Relaxed surfaces of W3Si4Al2 (C2)

Miller indices refer to the conventional cell with roughly a = 4.7 Å, b = 8.1 Å, c = 6.6 Å, beta = 90.1°. A slab's termination, or an adsorbate's site, needn't be the most stable one. Unless it was free, the lattice is the bulk crystal's, which may come from another functional.

A (001) slab with H added as an adsorbate (12 Al, 1 H, 24 Si and 18 W atoms), relaxed in r2SCAN with the first 36 atoms held:
55
Lattice="7.0269 4.0758 0 -7.0269 4.0758 0 0 0 25.7201" pbc="T T F"
Al 1.096 0.756 5.98
Al -1.246 4.831 5.98
Al 3.439 4.831 5.98
Si -3.542 3.451 6.06
Si 1.142 3.451 6.06
Si 5.827 3.451 6.06
W -1.262 2.107 6.361
W 3.423 2.107 6.361
W 1.081 6.183 6.361
Si -4.695 2.77 8.334
Si -0.011 2.77 8.334
Si 4.674 2.77 8.334
W -2.37 4.013 8.33
W 2.315 4.013 8.33
Si -4.745 5.295 8.331
Si -0.06 5.295 8.331
Si 4.624 5.295 8.331
W -0.028 8.088 8.33
W 1.142 2.051 10.455
Si -1.171 3.376 10.504
Si 3.513 3.376 10.504
W -1.2 6.127 10.455
W 3.484 6.127 10.455
Si 1.171 7.452 10.504
Al -3.575 4.744 10.553
Al 1.109 4.744 10.553
Al 5.794 4.744 10.553
Si -3.573 3.376 12.716
Si 1.112 3.376 12.716
Si 5.796 3.376 12.716
Al -5.853 4.744 12.667
Al -1.169 4.744 12.667
Al 3.516 4.744 12.667
W -1.201 2.051 12.765
W 3.483 2.051 12.765
W 1.141 6.127 12.765
Si -4.735 2.775 14.889
Si -0.038 2.768 14.874
Si 4.639 2.776 14.9
W -2.374 4.026 14.915
W 2.297 4.021 14.873
Si -4.689 5.295 14.877
Si -0.011 5.315 14.898
Si 4.682 5.299 14.891
W -0.025 8.105 14.872
W -3.499 2.081 16.866
W 1.202 2.071 16.86
W -1.194 6.114 16.905
Si -1.159 3.281 17.1
Si 3.417 3.485 17.132
Si 1.11 7.457 17.136
Al 1.151 4.807 17.237
Al 5.84 4.739 17.251
Al -3.554 4.783 17.267
H -2.142 5.412 18.294

A (001) slab with N added as an adsorbate (12 Al, 1 N, 24 Si and 18 W atoms), relaxed in r2SCAN with the first 36 atoms held:
55
Lattice="7.0269 4.0758 0 -7.0269 4.0758 0 0 0 25.7201" pbc="T T F"
Al 1.096 0.756 5.98
Al -1.246 4.831 5.98
Al 3.439 4.831 5.98
Si -3.542 3.451 6.06
Si 1.142 3.451 6.06
Si 5.827 3.451 6.06
W -1.262 2.107 6.361
W 3.423 2.107 6.361
W 1.081 6.183 6.361
Si -4.695 2.77 8.334
Si -0.011 2.77 8.334
Si 4.674 2.77 8.334
W -2.37 4.013 8.33
W 2.315 4.013 8.33
Si -4.745 5.295 8.331
Si -0.06 5.295 8.331
Si 4.624 5.295 8.331
W -0.028 8.088 8.33
W 1.142 2.051 10.455
Si -1.171 3.376 10.504
Si 3.513 3.376 10.504
W -1.2 6.127 10.455
W 3.484 6.127 10.455
Si 1.171 7.452 10.504
Al -3.575 4.744 10.553
Al 1.109 4.744 10.553
Al 5.794 4.744 10.553
Si -3.573 3.376 12.716
Si 1.112 3.376 12.716
Si 5.796 3.376 12.716
Al -5.853 4.744 12.667
Al -1.169 4.744 12.667
Al 3.516 4.744 12.667
W -1.201 2.051 12.765
W 3.483 2.051 12.765
W 1.141 6.127 12.765
Si -4.754 2.777 14.893
Si -0.045 2.769 14.868
Si 4.637 2.773 14.9
W -2.405 3.991 14.935
W 2.321 4.031 14.868
Si -4.682 5.319 14.878
Si 0.007 5.299 14.915
Si 4.698 5.275 14.852
W -0.026 8.1 14.901
W -3.448 2.078 16.806
W 1.238 2.083 16.896
W -1.168 6.129 16.894
Si -1.115 3.438 17.14
Si 3.514 3.434 17.128
Al 5.772 4.728 17.218
Si 1.131 7.232 17.213
Al 1.222 4.736 17.276
Al -3.44 4.757 17.422
N -5.301 4.632 17.989

A (001) slab with N added as an adsorbate (12 Al, 1 N, 24 Si and 18 W atoms), relaxed in r2SCAN with the first 36 atoms held:
55
Lattice="7.0269 4.0758 0 -7.0269 4.0758 0 0 0 25.7201" pbc="T T F"
Al 1.096 0.756 5.98
Al -1.246 4.831 5.98
Al 3.439 4.831 5.98
Si -3.542 3.451 6.06
Si 1.142 3.451 6.06
Si 5.827 3.451 6.06
W -1.262 2.107 6.361
W 3.423 2.107 6.361
W 1.081 6.183 6.361
Si -4.695 2.77 8.334
Si -0.011 2.77 8.334
Si 4.674 2.77 8.334
W -2.37 4.013 8.33
W 2.315 4.013 8.33
Si -4.745 5.295 8.331
Si -0.06 5.295 8.331
Si 4.624 5.295 8.331
W -0.028 8.088 8.33
W 1.142 2.051 10.455
Si -1.171 3.376 10.504
Si 3.513 3.376 10.504
W -1.2 6.127 10.455
W 3.484 6.127 10.455
Si 1.171 7.452 10.504
Al -3.575 4.744 10.553
Al 1.109 4.744 10.553
Al 5.794 4.744 10.553
Si -3.573 3.376 12.716
Si 1.112 3.376 12.716
Si 5.796 3.376 12.716
Al -5.853 4.744 12.667
Al -1.169 4.744 12.667
Al 3.516 4.744 12.667
W -1.201 2.051 12.765
W 3.483 2.051 12.765
W 1.141 6.127 12.765
Si -4.747 2.777 14.899
Si -0.034 2.774 14.866
Si 4.641 2.762 14.923
W -2.374 4.013 14.907
W 2.302 4.031 14.86
Si -4.673 5.296 14.908
Si -0.01 5.329 14.881
Si 4.682 5.294 14.881
W -0.023 8.101 14.873
W -3.508 2.047 16.861
W 1.163 2.075 16.87
W -1.226 6.084 17.015
Si -1.207 3.223 17.077
Si 3.328 3.51 17.156
Al 5.847 4.723 17.227
Al 1.142 4.818 17.199
Si 1.091 7.499 17.167
Al -3.683 4.688 17.416
N -2.204 5.352 18.342

A (001) slab (12 Al, 24 Si and 18 W atoms), relaxed in HSE06+D4 with the first 36 atoms held:
54
Lattice="7.0269 4.0758 0 -7.0269 4.0758 0 0 0 25.7201" pbc="T T F"
Al 1.096 0.756 5.98
Al -1.246 4.831 5.98
Al 3.439 4.831 5.98
Si -3.542 3.451 6.06
Si 1.142 3.451 6.06
Si 5.827 3.451 6.06
W -1.262 2.107 6.361
W 3.423 2.107 6.361
W 1.081 6.183 6.361
Si -4.695 2.77 8.334
Si -0.011 2.77 8.334
Si 4.674 2.77 8.334
W -2.37 4.013 8.33
W 2.315 4.013 8.33
Si -4.745 5.295 8.331
Si -0.06 5.295 8.331
Si 4.624 5.295 8.331
W -0.028 8.088 8.33
W 1.142 2.051 10.455
Si -1.171 3.376 10.504
Si 3.513 3.376 10.504
W -1.2 6.127 10.455
W 3.484 6.127 10.455
Si 1.171 7.452 10.504
Al -3.575 4.744 10.553
Al 1.109 4.744 10.553
Al 5.794 4.744 10.553
Si -3.573 3.376 12.716
Si 1.112 3.376 12.716
Si 5.796 3.376 12.716
Al -5.853 4.744 12.667
Al -1.169 4.744 12.667
Al 3.516 4.744 12.667
W -1.201 2.051 12.765
W 3.483 2.051 12.765
W 1.141 6.127 12.765
Si -4.728 2.765 14.852
Si -0.043 2.765 14.852
Si 4.641 2.765 14.852
W -2.376 3.995 14.864
W 2.309 3.995 14.864
Si -4.682 5.282 14.854
Si 0.003 5.282 14.854
Si 4.687 5.282 14.854
W -0.034 8.07 14.864
W -3.46 2.127 16.802
W 1.225 2.127 16.802
W -1.118 6.203 16.802
Si -5.854 3.459 17.107
Si -1.169 3.459 17.107
Si 3.515 3.459 17.107
Al -1.144 0.778 17.187
Al -3.487 4.854 17.187
Al 1.198 4.854 17.187

A (001) slab with H added as an adsorbate (12 Al, 1 H, 24 Si and 18 W atoms), relaxed in HSE06+D4 with the first 36 atoms held:
55
Lattice="7.0269 4.0758 0 -7.0269 4.0758 0 0 0 25.7201" pbc="T T F"
Al 1.096 0.756 5.98
Al -1.246 4.831 5.98
Al 3.439 4.831 5.98
Si -3.542 3.451 6.06
Si 1.142 3.451 6.06
Si 5.827 3.451 6.06
W -1.262 2.107 6.361
W 3.423 2.107 6.361
W 1.081 6.183 6.361
Si -4.695 2.77 8.334
Si -0.011 2.77 8.334
Si 4.674 2.77 8.334
W -2.37 4.013 8.33
W 2.315 4.013 8.33
Si -4.745 5.295 8.331
Si -0.06 5.295 8.331
Si 4.624 5.295 8.331
W -0.028 8.088 8.33
W 1.142 2.051 10.455
Si -1.171 3.376 10.504
Si 3.513 3.376 10.504
W -1.2 6.127 10.455
W 3.484 6.127 10.455
Si 1.171 7.452 10.504
Al -3.575 4.744 10.553
Al 1.109 4.744 10.553
Al 5.794 4.744 10.553
Si -3.573 3.376 12.716
Si 1.112 3.376 12.716
Si 5.796 3.376 12.716
Al -5.853 4.744 12.667
Al -1.169 4.744 12.667
Al 3.516 4.744 12.667
W -1.201 2.051 12.765
W 3.483 2.051 12.765
W 1.141 6.127 12.765
Si -0.041 2.764 14.84
W 2.298 3.997 14.849
Si -4.691 5.29 14.839
W -0.023 8.11 14.842
Si -4.729 2.78 14.854
Si 4.648 2.777 14.865
W -2.38 4.018 14.886
Si -0.01 5.306 14.862
Si 4.68 5.297 14.857
W -3.489 2.094 16.812
W 1.225 2.107 16.801
W -1.174 6.124 16.85
Si -1.136 3.309 17.047
Si 3.452 3.495 17.079
Si 1.124 7.444 17.074
Al -3.566 4.799 17.205
Al 1.16 4.817 17.184
Al 5.84 4.757 17.194
H -2.157 5.406 18.207

A (001) slab with N added as an adsorbate (12 Al, 1 N, 24 Si and 18 W atoms), relaxed in HSE06+D4 with the first 36 atoms held:
55
Lattice="7.0269 4.0758 0 -7.0269 4.0758 0 0 0 25.7201" pbc="T T F"
Al 1.096 0.756 5.98
Al -1.246 4.831 5.98
Al 3.439 4.831 5.98
Si -3.542 3.451 6.06
Si 1.142 3.451 6.06
Si 5.827 3.451 6.06
W -1.262 2.107 6.361
W 3.423 2.107 6.361
W 1.081 6.183 6.361
Si -4.695 2.77 8.334
Si -0.011 2.77 8.334
Si 4.674 2.77 8.334
W -2.37 4.013 8.33
W 2.315 4.013 8.33
Si -4.745 5.295 8.331
Si -0.06 5.295 8.331
Si 4.624 5.295 8.331
W -0.028 8.088 8.33
W 1.142 2.051 10.455
Si -1.171 3.376 10.504
Si 3.513 3.376 10.504
W -1.2 6.127 10.455
W 3.484 6.127 10.455
Si 1.171 7.452 10.504
Al -3.575 4.744 10.553
Al 1.109 4.744 10.553
Al 5.794 4.744 10.553
Si -3.573 3.376 12.716
Si 1.112 3.376 12.716
Si 5.796 3.376 12.716
Al -5.853 4.744 12.667
Al -1.169 4.744 12.667
Al 3.516 4.744 12.667
W -1.201 2.051 12.765
W 3.483 2.051 12.765
W 1.141 6.127 12.765
Si -0.039 2.763 14.835
W 2.324 4.027 14.829
Si -4.683 5.31 14.849
Si 4.7 5.264 14.816
Si -4.747 2.77 14.86
Si 4.64 2.77 14.871
W -2.408 3.973 14.907
Si 0.008 5.287 14.881
W -0.027 8.079 14.871
W -3.433 2.086 16.755
W -1.157 6.132 16.841
W 1.244 2.083 16.853
Si -1.098 3.438 17.088
Si 3.508 3.437 17.073
Si 1.152 7.224 17.145
Al 1.232 4.733 17.223
Al 5.772 4.725 17.171
Al -3.448 4.761 17.355
N -5.317 4.64 17.926
